Relaxed point defects in LaCuOS (P4/nmm)

Each is one defect in a periodic cell, named by the atoms that it adds and removes. Nearby atoms may have rearranged, and its site needn't be the most stable one. Unless it was free, the lattice is the bulk crystal's, which may come from another functional.

One interstitial La atom (Cu16La17O16S16, charge +2, atomic moments summing to 0.6 μB), relaxed in r2SCAN:
65
Lattice="-7.9585 -7.9585 0 7.9585 -7.9585 0 0 -7.9585 8.5369" pbc="T T T"
Cu -3.054 -12.826 0.042
Cu -4.871 -11.044 0.023
Cu 3.115 -10.848 0.042
Cu 1.001 -9.076 0.011
Cu 4.911 -9.048 0.037
Cu -1.153 -6.961 0.026
Cu 1 -4.975 0.002
Cu -1.073 -3.057 0.023
Cu -1.118 -10.875 0.059
Cu -2.916 -9.092 0.071
Cu -2.908 -4.819 0.075
Cu 1.014 -12.123 0.226
Cu -4.12 -6.955 0.222
Cu 6.219 -6.958 0.211
Cu 1.016 -1.756 0.223
La 1.046 -14.903 0.273
S -0.951 -12.939 1.265
S 2.993 -12.923 1.279
S -4.968 -8.945 1.276
S 7.005 -8.931 1.258
S -0.977 -8.939 1.356
S 2.987 -8.937 1.359
S -0.979 -4.983 1.359
S 2.988 -4.983 1.364
La -2.988 -14.92 3.043
La -6.964 -10.945 3.05
La -2.984 -10.941 3.011
La 4.974 -10.941 3.01
La 0.991 -6.965 2.974
La 0.996 -10.941 3.064
La -2.988 -6.962 3.07
La 0.99 -14.923 3.379
O -2.972 -12.919 4.249
O 0.992 -8.987 4.185
O 4.985 -8.964 4.249
O -1.033 -6.964 4.185
O 3.019 -6.964 4.173
O 0.993 -4.939 4.175
O 4.957 -12.917 4.266
O -1.008 -10.955 4.261
O 2.997 -10.956 4.263
O -4.962 -10.928 4.254
O 6.95 -10.929 4.251
O -3 -8.966 4.269
O 0.993 -16.936 4.383
O -1.025 -14.922 4.374
O 3.001 -14.922 4.396
O 0.993 -12.91 4.392
La -4.965 -12.922 5.472
La 6.947 -12.915 5.479
La -1.012 -8.967 5.487
La 2.994 -8.962 5.476
La -1.031 -16.942 5.604
La 3.005 -16.942 5.615
La -1.033 -12.905 5.608
La 3.008 -12.902 5.617
S 0.988 -6.96 6.341
S 0.994 -18.817 7.001
S -2.901 -14.925 6.976
S 0.991 -11.054 7.047
S -2.982 -18.9 7.137
S 4.858 -14.917 7.05
S -2.979 -10.939 7.136
S 0.955 -14.948 7.244
Cu 2.974 -14.921 8.534

One interstitial Cu atom (Cu17La16O16S16, charge +1), loosely relaxed in r2SCAN:
65
Lattice="-7.9585 -7.9585 0 7.9585 -7.9585 0 0 -7.9585 8.5369" pbc="T T T"
Cu 1.021 -12.942 0.044
Cu 2.982 -10.95 0.012
Cu -0.931 -10.858 0.001
Cu 4.92 -9.017 0.029
Cu -2.92 -8.899 0.02
Cu 1.032 -8.94 0.034
Cu -5.038 -6.972 0.046
Cu -0.993 -6.957 0.006
Cu 3.04 -6.958 0.038
Cu -2.989 -4.994 0.033
Cu 0.998 -4.973 0.018
Cu -1.055 -3.06 0.013
Cu 0.304 -15.47 0.145
Cu -4.764 -10.937 0.088
Cu -2.962 -12.539 0.188
Cu 6.083 -6.697 0.181
Cu 1.166 -1.715 0.21
S -0.962 -12.944 1.337
S -4.948 -8.941 1.349
S 6.993 -8.925 1.277
S 2.986 -4.978 1.344
S 3.003 -12.925 1.379
S -0.978 -8.954 1.39
S 3.002 -8.958 1.387
S -0.984 -4.975 1.382
La 4.972 -10.954 3.041
La -2.954 -10.912 3.047
La 1.02 -10.93 3.041
La -2.965 -6.953 3.041
La 1.005 -6.964 3.031
La -2.999 -14.926 3.076
La 1.027 -14.906 3.095
La -6.959 -10.968 3.066
O -0.992 -18.898 4.287
O -2.969 -16.916 4.288
O 0.999 -16.915 4.292
O -4.958 -14.914 4.277
O -0.987 -14.922 4.295
O 2.996 -14.924 4.297
O -6.95 -12.925 4.277
O -2.96 -12.921 4.273
O 1.005 -12.925 4.301
O 4.984 -12.928 4.292
O -4.957 -10.932 4.269
O -0.978 -10.938 4.285
O 2.999 -10.943 4.293
O -2.968 -8.95 4.285
O 1.011 -8.952 4.293
O -0.982 -6.962 4.291
La -4.935 -12.9 5.541
La 6.977 -12.922 5.545
La 3.006 -8.945 5.547
La -0.981 -16.901 5.561
La 2.979 -16.925 5.557
La -0.995 -12.942 5.562
La 2.992 -12.934 5.565
La -0.99 -8.958 5.553
S -6.788 -14.765 6.913
S 4.839 -15.007 7.015
S -2.95 -18.851 7.136
S 0.956 -11.052 7.076
S 1.01 -18.898 7.201
S -2.987 -14.907 7.206
S 0.986 -14.944 7.216
S -2.99 -10.957 7.186

O in place of one La atom (Cu16La15O17S16, charge -3), loosely relaxed in r2SCAN:
64
Lattice="-7.9585 -7.9585 0 7.9585 -7.9585 0 0 -7.9585 8.5369" pbc="T T T"
Cu -0.982 -14.922 0
Cu 0.993 -12.967 0.044
Cu -2.93 -9.039 0.003
Cu -6.965 -8.921 0.041
Cu -2.93 -4.886 0.003
Cu -5.245 -6.964 0.142
S -1.004 -12.902 1.319
S -0.927 -8.951 1.316
S 6.956 -8.984 1.319
S 3.025 -8.94 1.3
S -0.927 -4.975 1.316
S 3.025 -4.986 1.301
S 3.011 -12.854 1.352
S -4.948 -9.032 1.351
La 5.012 -10.967 2.924
La -2.945 -10.918 2.925
La -2.879 -14.921 2.988
La 1.054 -11.019 2.976
La -6.904 -10.867 2.975
La -3.084 -6.963 2.952
La 1.041 -6.962 2.964
O -2.941 -12.856 4.135
O 5.017 -9.028 4.136
O -4.908 -14.922 4.218
O -0.829 -14.925 4.166
O -6.904 -12.95 4.232
O 5.018 -12.932 4.204
O -4.913 -10.962 4.221
O 6.994 -11.003 4.199
O -0.964 -10.881 4.199
O 3.045 -10.923 4.222
O -2.938 -8.951 4.203
O 1.056 -8.935 4.229
O -0.968 -6.963 4.18
O 1.031 -17.09 4.387
O 3.132 -14.922 4.355
O 1.03 -12.759 4.383
O -1.902 -14.922 5.273
La -0.887 -16.996 5.506
La 2.99 -16.873 5.461
La 2.987 -12.971 5.461
La 6.99 -12.958 5.452
La -4.886 -12.93 5.453
La -0.887 -12.846 5.504
La 3.072 -8.954 5.455
La -0.965 -8.927 5.452
S -2.941 -18.909 7.098
S -7.014 -14.922 7.138
S -2.94 -10.934 7.097
S 1.029 -18.949 7.174
S 0.974 -14.922 7.186
S 5.002 -14.922 7.157
S 1.029 -10.896 7.173
S -3.243 -14.921 7.461
Cu -2.949 -20.886 8.509
Cu -4.907 -18.898 8.485
Cu -0.979 -18.908 8.514
Cu 3.052 -18.905 8.486
Cu 1.054 -16.948 8.502
Cu 5.011 -16.917 8.508
Cu -1.077 -14.922 8.486
Cu 2.997 -14.92 8.474
Cu 1.055 -12.896 8.503
Cu -0.979 -10.936 8.514

O in place of one La atom (Cu16La15O17S16, charge -5), relaxed in r2SCAN:
64
Lattice="-7.9585 -7.9585 0 7.9585 -7.9585 0 0 -7.9585 8.5369" pbc="T T T"
Cu -2.955 -12.896 0.043
Cu -4.929 -10.984 0.033
Cu -1.055 -10.889 0.015
Cu 3.032 -10.901 0.034
Cu 1.009 -9.048 0.041
Cu 5.013 -8.986 0.047
Cu 3.091 -6.96 0.042
Cu 1.009 -4.872 0.037
Cu -1.052 -3.035 0.014
Cu -2.988 -9.009 0.06
Cu -1.156 -6.961 0.054
Cu -2.984 -4.918 0.06
Cu 0.993 -12.955 0.235
Cu -6.97 -8.93 0.259
O 0.922 -14.911 0.725
S -0.977 -8.923 1.362
S 3 -8.926 1.355
S -0.975 -4.999 1.363
S 2.996 -4.995 1.358
S -1.151 -12.698 1.501
S 3.146 -12.731 1.494
S -4.822 -9.151 1.491
S 6.822 -9.183 1.501
La -2.785 -14.922 3.039
La -3.164 -6.963 3.041
La 1.004 -6.964 2.99
La 1 -11.106 3.055
La -2.977 -10.933 3.054
La 4.985 -10.947 3.051
La -6.958 -10.781 3.061
O 1.003 -9.016 4.118
O -1.055 -6.962 4.13
O 3.072 -6.963 4.109
O 1.003 -4.914 4.125
O -0.998 -18.913 4.335
O -2.974 -16.919 4.307
O -2.976 -12.924 4.308
O 4.982 -12.931 4.315
O -4.961 -10.95 4.33
O -0.998 -10.933 4.332
O 2.999 -10.937 4.325
O -2.978 -8.952 4.314
O 3.126 -14.92 4.549
O 0.998 -12.794 4.545
O 0.999 -17.051 4.551
O -1.129 -14.92 4.551
La -4.989 -12.962 5.477
La 6.995 -12.959 5.484
La -0.965 -8.929 5.478
La 2.97 -8.924 5.471
La -0.975 -16.896 5.598
La 2.97 -16.895 5.597
La -0.974 -12.946 5.597
La 2.968 -12.946 5.598
S -6.942 -14.927 6.441
S -2.992 -18.898 7.135
S -2.989 -10.942 7.137
S 0.989 -19.052 7.305
S -3.193 -14.922 7.325
S 0.983 -14.92 7.325
S 5.142 -14.921 7.297
S 0.99 -10.793 7.299
Cu -5.318 -14.928 8.221
Cu -0.832 -22.877 8.384

O in place of one La atom (Cu16La15O17S16, charge -4, atomic moments summing to 0.9 μB), loosely relaxed in r2SCAN:
64
Lattice="-7.9585 -7.9585 0 7.9585 -7.9585 0 0 -7.9585 8.5369" pbc="T T T"
Cu -2.973 -12.885 0.034
Cu -4.912 -10.988 0.017
Cu -1.052 -10.872 0.002
Cu 3.049 -10.885 0.009
Cu 1.008 -9.054 0.028
Cu -2.95 -9.006 0.018
Cu 4.978 -8.974 0.026
Cu -1.125 -6.962 0.016
Cu 3.06 -6.946 0.04
Cu -2.939 -4.916 0.021
Cu 1.016 -4.897 0.031
Cu -7.087 -8.826 0.245
Cu 0.944 -12.953 0.382
O 0.831 -14.844 0.917
S 3.148 -12.757 1.422
S -4.879 -9.053 1.365
S -0.981 -8.915 1.362
S 2.994 -8.925 1.355
S -0.964 -5.006 1.37
S 2.996 -4.975 1.367
S -1.145 -12.692 1.467
S 6.825 -9.187 1.45
La -2.797 -14.921 3.032
La 4.991 -10.963 3.035
La -2.98 -10.923 3.034
La -3.128 -6.954 3.041
La 1.013 -6.969 2.976
La 1.009 -11.078 3.058
La -6.959 -10.815 3.06
O 3.055 -6.966 4.141
O 1.012 -8.993 4.151
O -1.013 -6.967 4.186
O 1.014 -4.956 4.189
O -0.988 -18.931 4.316
O -2.966 -16.927 4.275
O -2.979 -12.915 4.28
O 5.001 -12.935 4.307
O -4.956 -10.954 4.293
O -1.003 -10.92 4.302
O 3.011 -10.938 4.303
O -2.972 -8.952 4.282
O 1.002 -17.064 4.516
O -1.125 -14.92 4.515
O 3.132 -14.922 4.512
O 1.001 -12.785 4.515
La -4.968 -12.968 5.483
La 6.999 -12.961 5.502
La -0.963 -8.941 5.486
La 2.994 -8.937 5.471
La -0.965 -16.89 5.567
La 2.966 -16.89 5.566
La -0.967 -12.95 5.565
La 2.964 -12.956 5.57
S -6.882 -15.008 6.669
S -2.985 -18.896 7.118
S -2.981 -10.93 7.113
S 0.995 -19.065 7.31
S -3.156 -14.905 7.306
S 0.989 -14.931 7.306
S 5.115 -14.91 7.289
S 0.992 -10.822 7.302
Cu -0.911 -22.861 8.474
Cu -5.327 -15.054 8.476
Cu -1.059 -11.012 8.531

O in place of one Cu atom (Cu15La16O17S16, charge -1), loosely relaxed in r2SCAN:
64
Lattice="-7.9585 -7.9585 0 7.9585 -7.9585 0 0 -7.9585 8.5369" pbc="T T T"
Cu -2.975 -12.897 0.033
Cu -4.887 -11.011 0.031
Cu -1.002 -10.881 0.033
Cu 3.045 -10.885 0.004
Cu 1.011 -8.953 0.012
Cu -2.989 -8.889 0.04
Cu 4.978 -8.93 0.012
Cu -1.003 -6.96 0
Cu 2.963 -6.965 0.008
Cu 1.023 -5.108 0.027
Cu -2.988 -5.031 0.03
Cu -1.17 -14.791 0.056
Cu 1.167 -12.757 0.165
Cu 1.081 -1.434 0.199
S 7.021 -8.875 1.25
S -1.004 -12.838 1.419
S 3.069 -12.836 1.417
S -4.914 -9.039 1.386
S -0.953 -8.929 1.388
S 3.01 -8.919 1.38
S -0.95 -4.974 1.383
S 3.013 -5.011 1.398
La 1.042 -14.923 2.945
La -2.982 -14.895 3.042
La -6.91 -10.944 3.019
La 1.024 -10.924 3.034
La 4.978 -10.913 2.983
La -2.957 -6.973 2.984
La 1.019 -6.951 3.041
La -2.947 -10.926 3.059
O -0.981 -18.864 4.231
O -0.956 -14.916 4.22
O 3.009 -14.927 4.235
O 1.024 -12.947 4.241
O 4.985 -12.918 4.223
O -2.957 -16.887 4.256
O 1.026 -16.898 4.251
O -4.973 -14.91 4.347
O -6.941 -12.91 4.283
O -2.967 -12.929 4.318
O -4.947 -10.945 4.328
O -0.956 -10.925 4.333
O 3.011 -10.926 4.3
O -2.946 -8.937 4.3
O 1.022 -8.944 4.271
O -0.974 -6.956 4.287
La -0.974 -16.878 5.513
La 3.013 -16.891 5.533
La -0.962 -12.954 5.539
La 2.998 -12.943 5.508
La 6.937 -12.886 5.494
La -4.962 -12.922 5.594
La 3.013 -8.961 5.599
La -0.914 -8.926 5.599
O 1.194 -8.137 7.08
S -2.947 -18.89 7.181
S 0.997 -18.881 7.206
S 1 -14.981 7.163
S -2.936 -14.915 7.19
S 4.893 -14.884 7.165
S 1.033 -11.161 7.178
S -2.948 -10.923 7.201
S -7.242 -14.506 7.291
Cu -0.984 -11.015 8.533

O in place of one Cu atom (Cu15La16O17S16, charge -3), loosely relaxed in r2SCAN:
64
Lattice="-7.9585 -7.9585 0 7.9585 -7.9585 0 0 -7.9585 8.5369" pbc="T T T"
Cu 0.996 -13.076 0.037
Cu 6.97 -7.012 0.035
Cu -1.019 -6.921 0.032
Cu -5.835 -7.873 0.1
Cu -4.156 -5.986 0.071
S 2.859 -12.245 1.113
S -4.841 -9.598 1.102
S -1.019 -12.904 1.334
S -0.932 -8.963 1.352
S 6.923 -8.949 1.367
S 2.97 -8.766 1.414
S 3.017 -5.142 1.41
S -0.94 -4.972 1.363
O -4.962 -6.954 1.714
La -6.936 -10.958 2.922
La 4.95 -10.914 2.928
La -3.071 -6.975 2.943
La -2.986 -14.933 3.031
La 1.087 -14.901 2.963
La -2.983 -10.966 2.979
La 0.993 -10.901 2.989
La 0.997 -6.949 3.039
O 1.024 -16.925 4.177
O 1.001 -12.911 4.214
O 4.947 -12.904 4.182
O -4.967 -10.969 4.246
O 6.963 -10.934 4.171
O -2.991 -8.964 4.208
O -1.015 -14.915 4.283
O -6.943 -12.911 4.275
O -2.99 -12.937 4.296
O -1.001 -10.942 4.256
O 2.98 -10.908 4.257
O 4.955 -8.962 4.279
O 1.002 -8.944 4.304
O -0.981 -6.957 4.29
O -4.974 -14.918 4.351
O 2.985 -14.915 4.427
La -0.97 -16.919 5.461
La 2.993 -16.925 5.508
La -0.981 -12.931 5.532
La 2.974 -12.911 5.514
La 6.933 -12.906 5.461
La -1.023 -8.951 5.53
La -4.973 -12.902 5.57
La 2.981 -8.972 5.579
S -2.924 -18.999 7.091
S 0.951 -18.787 7.068
S -7.075 -14.88 7.113
S 0.983 -14.945 7.115
S 4.97 -14.886 7.131
S 0.939 -11.072 7.106
S -2.939 -10.796 7.108
S -2.905 -14.992 7.164
Cu 3.051 -18.413 8.327
Cu 2.972 -14.917 8.431
Cu 2.877 -11.408 8.357
Cu -0.942 -18.902 8.465
Cu -2.873 -16.976 8.495
Cu 0.994 -16.861 8.497
Cu 5.035 -16.818 8.517
Cu 0.924 -13.033 8.497
Cu 4.984 -12.965 8.514
Cu -0.996 -10.94 8.514

O in place of one Cu atom (Cu15La16O17S16, charge -2, atomic moments summing to 0.9 μB), loosely relaxed in r2SCAN:
64
Lattice="-7.9585 -7.9585 0 7.9585 -7.9585 0 0 -7.9585 8.5369" pbc="T T T"
Cu -0.984 -14.952 0.025
Cu -1.004 -6.933 0.022
Cu -5.883 -7.911 0.098
Cu -4.119 -6.006 0.075
S -4.838 -9.552 1.144
S 2.858 -12.326 1.159
S -1.023 -12.919 1.353
S -0.942 -8.963 1.352
S 6.929 -8.942 1.356
S 2.97 -8.811 1.377
S 3.018 -5.105 1.386
S -0.947 -4.981 1.354
O -4.971 -6.969 1.598
La -6.956 -10.957 2.926
La 4.964 -10.919 2.927
La -2.973 -14.928 3.017
La 1.049 -14.892 2.964
La -2.962 -10.977 2.999
La 0.98 -10.9 3.004
La -3.038 -6.979 2.953
La 0.99 -6.949 3.02
O 1.023 -16.918 4.182
O 0.996 -12.918 4.225
O 4.952 -12.915 4.181
O -4.97 -10.966 4.244
O 6.962 -10.936 4.188
O -2.98 -8.957 4.219
O -4.972 -14.919 4.325
O -1.008 -14.917 4.283
O -6.942 -12.913 4.27
O -2.985 -12.941 4.301
O -0.995 -10.939 4.286
O 2.983 -10.909 4.252
O 4.959 -8.961 4.273
O 1.002 -8.938 4.302
O -0.984 -6.961 4.282
O 2.986 -14.916 4.36
La -0.966 -16.917 5.473
La 2.997 -16.916 5.509
La 2.979 -12.917 5.512
La 6.933 -12.914 5.471
La -4.97 -12.905 5.559
La -0.983 -12.937 5.556
La 2.981 -8.973 5.565
La -1.011 -8.942 5.558
S -2.938 -18.993 7.099
S 0.948 -18.812 7.094
S 1.003 -14.949 7.119
S 4.952 -14.89 7.127
S -7.065 -14.835 7.141
S 0.956 -11.063 7.119
S -2.948 -10.815 7.12
S -2.899 -15.015 7.161
Cu 3.06 -18.491 8.362
Cu 2.907 -11.358 8.37
Cu 0.931 -20.813 8.462
Cu -0.986 -18.903 8.504
Cu -2.892 -17.012 8.475
Cu 0.985 -16.863 8.499
Cu 5.045 -16.828 8.505
Cu 2.975 -14.909 8.49
Cu 0.928 -13.015 8.495
Cu 5.004 -12.979 8.51
Cu -0.994 -10.942 8.519

S in place of one La atom (Cu16La15O16S17, charge +1), loosely relaxed in r2SCAN:
64
Lattice="-7.9585 -7.9585 0 7.9585 -7.9585 0 0 -7.9585 8.5369" pbc="T T T"
Cu -0.99 -10.964 0.002
Cu 1.008 -8.958 0.007
Cu -3.02 -8.942 0.008
Cu 5.087 -8.947 0.017
Cu 6.953 -7.015 0.041
Cu -1.043 -6.924 0.015
Cu 0.988 -13.003 0.072
Cu -5.04 -6.972 0.051
S -1.037 -12.923 1.319
S 3.018 -12.902 1.315
S -4.964 -8.986 1.335
S -0.995 -8.947 1.31
S 3.04 -8.946 1.314
S 2.973 -4.988 1.324
S -0.981 -4.924 1.337
S 7.044 -8.923 1.4
La -3.081 -14.912 2.933
La -6.95 -11.037 2.938
La 0.994 -11.053 3.005
La -2.992 -10.944 2.983
La 4.985 -10.933 3.007
La -3.098 -6.961 3.007
La 0.942 -7.016 2.963
S 0.462 -15.449 3.312
O 0.904 -16.695 4.113
O -0.791 -15.009 4.104
O 4.998 -12.895 4.247
O 3.014 -10.912 4.24
O 0.979 -8.977 4.237
O -1.022 -6.972 4.239
O 2.96 -6.968 4.213
O 0.98 -4.996 4.224
O -0.933 -18.847 4.311
O -2.937 -16.849 4.303
O -2.968 -12.997 4.264
O -5.044 -10.915 4.27
O -1.037 -10.943 4.252
O -2.99 -8.991 4.26
O 3.092 -14.96 4.435
O 0.951 -12.825 4.428
La -5.01 -12.958 5.51
La 2.949 -12.956 5.51
La 6.959 -12.967 5.518
La -0.996 -8.947 5.505
La 2.941 -8.943 5.509
La 3.063 -16.868 5.576
La -0.966 -12.853 5.563
La -1.156 -17.055 5.735
S -2.996 -18.901 7.151
S 0.993 -18.882 7.155
S -6.981 -14.928 7.174
S -2.981 -14.919 7.152
S 0.941 -14.944 7.164
S 4.973 -14.94 7.211
S -2.938 -10.897 7.215
S 0.992 -10.925 7.196
Cu -2.985 -20.882 8.532
Cu -4.965 -18.898 8.532
Cu 2.972 -18.909 8.525
Cu 2.931 -14.923 8.502
Cu -2.997 -12.948 8.529
Cu 0.994 -12.949 8.521
Cu -0.973 -10.923 8.516
Cu 0.989 -8.965 8.534

S in place of one La atom (Cu16La15O16S17, charge -1), loosely relaxed in r2SCAN:
64
Lattice="-7.9585 -7.9585 0 7.9585 -7.9585 0 0 -7.9585 8.5369" pbc="T T T"
Cu -2.973 -12.934 0.003
Cu -5.057 -6.951 0.042
Cu 0.991 -4.943 0.001
Cu -0.948 -14.921 0.055
Cu 0.998 -13.012 0.075
Cu -6.962 -8.877 0.092
S -1.028 -12.888 1.32
S 3.031 -12.884 1.323
S -4.933 -8.991 1.321
S -0.988 -8.952 1.328
S 2.985 -8.962 1.324
S 6.926 -9 1.314
S -1.002 -4.982 1.328
S 2.995 -4.971 1.325
La 1.012 -10.949 2.923
La -2.991 -6.948 2.924
La -2.929 -14.919 2.981
La 4.974 -10.953 2.966
La -6.957 -10.887 2.977
La -2.986 -10.948 2.961
La 1.015 -6.943 2.951
S 1.265 -14.658 3.858
O 2.883 -14.83 4.207
O 1.086 -13.04 4.202
O -0.948 -10.974 4.23
O 6.926 -10.99 4.224
O 0.998 -8.951 4.2
O 4.928 -8.996 4.226
O -3.016 -8.909 4.231
O -0.995 -6.958 4.2
O 2.979 -6.954 4.24
O 1.001 -4.974 4.239
O 4.943 -12.967 4.29
O -3.012 -12.891 4.253
O -4.932 -10.968 4.25
O 2.951 -10.978 4.284
O 1.022 -17.153 4.429
O -1.226 -14.895 4.417
La 2.954 -16.985 5.546
La -0.992 -16.906 5.478
La -1.072 -12.96 5.542
La -4.988 -12.94 5.523
La 6.99 -12.94 5.504
La -0.989 -8.943 5.47
La 2.973 -8.926 5.499
La 3.09 -12.825 5.666
S -2.983 -18.894 7.125
S -6.986 -14.94 7.148
S 4.966 -14.916 7.147
S 1 -10.953 7.144
S -2.974 -10.934 7.1
S 0.999 -18.937 7.194
S -3.038 -14.917 7.195
S 0.996 -14.908 7.209
Cu -1.002 -18.901 8.512
Cu 3.016 -18.902 8.502
Cu -2.985 -16.917 8.532
Cu 0.995 -16.928 8.505
Cu 4.981 -16.91 8.527
Cu -1.031 -14.926 8.483
Cu 3.001 -14.926 8.511
Cu -2.987 -12.895 8.515
Cu -0.994 -10.941 8.509
Cu 2.982 -10.936 8.524

S in place of one La atom (Cu16La15O16S17, charge -3), loosely relaxed in r2SCAN:
64
Lattice="-7.9585 -7.9585 0 7.9585 -7.9585 0 0 -7.9585 8.5369" pbc="T T T"
Cu -2.963 -12.826 0.036
Cu 1.105 -12.839 0.04
Cu 2.985 -10.962 0.02
Cu -4.881 -10.921 0.03
Cu 0.934 -8.958 0.028
Cu -1.015 -7.038 0.03
Cu 2.977 -6.93 0.03
Cu -4.897 -6.849 0.007
Cu -3.008 -4.98 0.035
Cu 1.031 -4.976 0.061
S 6.401 -9.534 1.172
S 3.021 -12.905 1.427
S -0.99 -12.679 1.375
S -4.725 -8.958 1.38
S 2.848 -8.976 1.411
S -1.006 -5.115 1.399
S 3.01 -4.963 1.359
S -0.145 -16.043 1.525
S -0.96 -8.924 1.461
La -2.843 -14.933 2.987
La -2.949 -10.9 3.007
La -6.981 -10.795 2.986
La 0.984 -6.974 3.027
La 0.982 -11.032 3.102
La 4.895 -11.016 3.087
La -3.077 -6.979 3.103
O -2.98 -12.918 4.193
O 6.939 -10.957 4.233
O -4.965 -10.935 4.192
O 4.954 -8.972 4.236
O 3.017 -6.956 4.207
O 0.996 -4.936 4.207
O -1.007 -10.907 4.332
O -2.952 -8.963 4.337
O 0.996 -8.94 4.333
O -0.986 -6.961 4.33
O 0.983 -17.068 4.441
O -1.157 -14.931 4.443
O 4.981 -12.939 4.363
O 2.972 -10.93 4.368
O 3.123 -14.923 4.504
O 0.988 -12.788 4.506
La -4.956 -12.908 5.434
La -0.979 -16.89 5.518
La 2.925 -16.903 5.526
La -0.992 -12.988 5.528
La 6.998 -12.894 5.518
La 3.014 -8.909 5.523
La 2.93 -12.982 5.611
La -0.999 -8.949 5.596
S -2.962 -18.875 7.133
S -6.831 -14.779 7.106
S -3.067 -11.028 7.113
S 0.988 -18.885 7.193
S -2.976 -14.928 7.193
S 0.998 -14.914 7.244
S 5.107 -14.927 7.342
S 0.992 -10.807 7.342
Cu 4.604 -16.893 8.434
Cu -0.991 -11.322 8.405
Cu -0.839 -22.45 8.467
Cu -0.998 -18.762 8.532
Cu -2.849 -16.915 8.535
Cu -6.543 -16.744 8.474

S in place of one La atom (Cu16La15O16S17, charge -5), loosely relaxed in r2SCAN:
64
Lattice="-7.9585 -7.9585 0 7.9585 -7.9585 0 0 -7.9585 8.5369" pbc="T T T"
Cu 3.044 -11.009 0.007
Cu 1.003 -9.018 0.049
Cu 2.989 -6.987 0.021
Cu 0.949 -5.012 0.007
Cu -1.252 -14.404 0.142
Cu 5.056 -8.945 0.072
S -1.658 -12.203 1.246
Cu -6.876 -8.303 1.161
S 3.303 -12.955 1.307
S 3.008 -9.015 1.308
S 6.935 -9.37 1.358
S -4.854 -9.151 1.408
S -1.003 -8.815 1.376
S -0.94 -5.081 1.445
S 2.848 -5.056 1.396
S 0.308 -14.306 1.721
La 0.914 -11.239 2.927
La -2.758 -14.902 2.976
La 5.017 -11.029 2.964
La 1.001 -7.025 2.988
La -6.973 -10.928 3.065
La -3.067 -7.009 3.089
La -3.052 -10.894 3.157
O 2.978 -11.02 4.131
O 3.051 -7.019 4.137
O 1.004 -9.052 4.16
O 4.997 -9.012 4.154
O -2.988 -12.96 4.29
O 5.011 -12.981 4.303
O -0.989 -10.958 4.302
O 6.962 -11.042 4.312
O -0.973 -7.017 4.303
O 1.001 -5.039 4.272
O 0.977 -12.847 4.444
O -5.018 -11.006 4.384
O -2.956 -8.951 4.42
O 0.983 -17.106 4.473
O 3.114 -14.967 4.475
O -1.144 -14.95 4.496
La 3.003 -9.022 5.376
La -0.996 -16.925 5.505
La -4.958 -13.047 5.518
La 2.93 -12.972 5.507
La 2.916 -16.908 5.593
La -0.964 -12.981 5.567
La 6.986 -12.993 5.553
La -0.91 -9.011 5.556
S -6.748 -15.042 6.929
S -3.086 -18.857 7.014
S -2.973 -10.985 7.119
S -2.973 -14.965 7.179
S 1.006 -15.005 7.214
S 1.003 -11.048 7.168
S 0.98 -19.08 7.306
S 5.07 -14.951 7.266
Cu -1.037 -18.53 8.357
Cu 4.622 -12.871 8.414
Cu -0.954 -11.127 8.448
Cu 1.164 -21.09 8.476
Cu -3.051 -16.911 8.475
Cu -4.984 -14.982 8.479
Cu -1.002 -14.885 8.52
Cu -2.788 -12.932 8.482
Cu 2.918 -10.938 8.462

S in place of one La atom (Cu16La15O16S17, charge -4, atomic moments summing to 0.8 μB), loosely relaxed in r2SCAN:
64
Lattice="-7.9585 -7.9585 0 7.9585 -7.9585 0 0 -7.9585 8.5369" pbc="T T T"
Cu 3.05 -10.991 0.005
Cu 0.992 -9.025 0.048
Cu 4.997 -9.007 0.038
Cu 2.992 -6.97 0.009
Cu 0.964 -5.011 0.01
Cu -1.178 -14.402 0.158
Cu -7.031 -8.225 0.745
S -1.553 -12.365 1.245
S 3.319 -12.939 1.323
S 6.901 -9.34 1.324
S 2.987 -9 1.326
S -4.942 -9.031 1.391
S -1.032 -8.866 1.39
S -0.935 -5.089 1.436
S 2.866 -5.024 1.401
S 0.336 -14.27 1.782
La -2.81 -14.936 2.997
La 0.953 -11.194 2.961
La 5.013 -11.03 2.974
La -6.983 -10.903 3.038
La 0.995 -7.019 2.996
La -3.052 -10.914 3.093
La -3.065 -6.998 3.089
O 2.989 -11.01 4.164
O 0.998 -9.045 4.188
O 4.986 -9.019 4.184
O 3.032 -7.022 4.173
O -2.998 -12.956 4.258
O 5.015 -12.975 4.314
O -5.002 -10.998 4.335
O -1.007 -10.963 4.265
O 6.962 -11.029 4.303
O -0.975 -7.024 4.312
O 1.003 -5.03 4.274
O -2.965 -8.98 4.375
O 0.983 -17.106 4.462
O -1.159 -14.959 4.484
O 3.125 -14.968 4.485
O 0.983 -12.835 4.451
La 2.996 -9.028 5.415
La -0.988 -16.922 5.522
La -4.955 -13.025 5.507
La -0.97 -12.986 5.547
La 2.93 -12.977 5.521
La 6.987 -12.984 5.544
La -0.938 -9.029 5.548
La 2.919 -16.918 5.582
S -6.773 -15.054 7.006
S -3.074 -18.866 7.065
S -2.987 -10.998 7.106
S -2.955 -14.963 7.162
S 1.008 -15.014 7.228
S 1.003 -11.041 7.182
S 0.971 -19.086 7.328
S 5.094 -14.959 7.297
Cu -1.055 -18.582 8.402
Cu 4.614 -12.846 8.431
Cu 1.318 -21.103 8.525
Cu -3.044 -16.915 8.516
Cu -4.875 -14.997 8.501
Cu -0.999 -14.917 8.535
Cu -2.783 -12.944 8.48
Cu -0.968 -11.139 8.454
Cu 2.904 -10.876 8.513
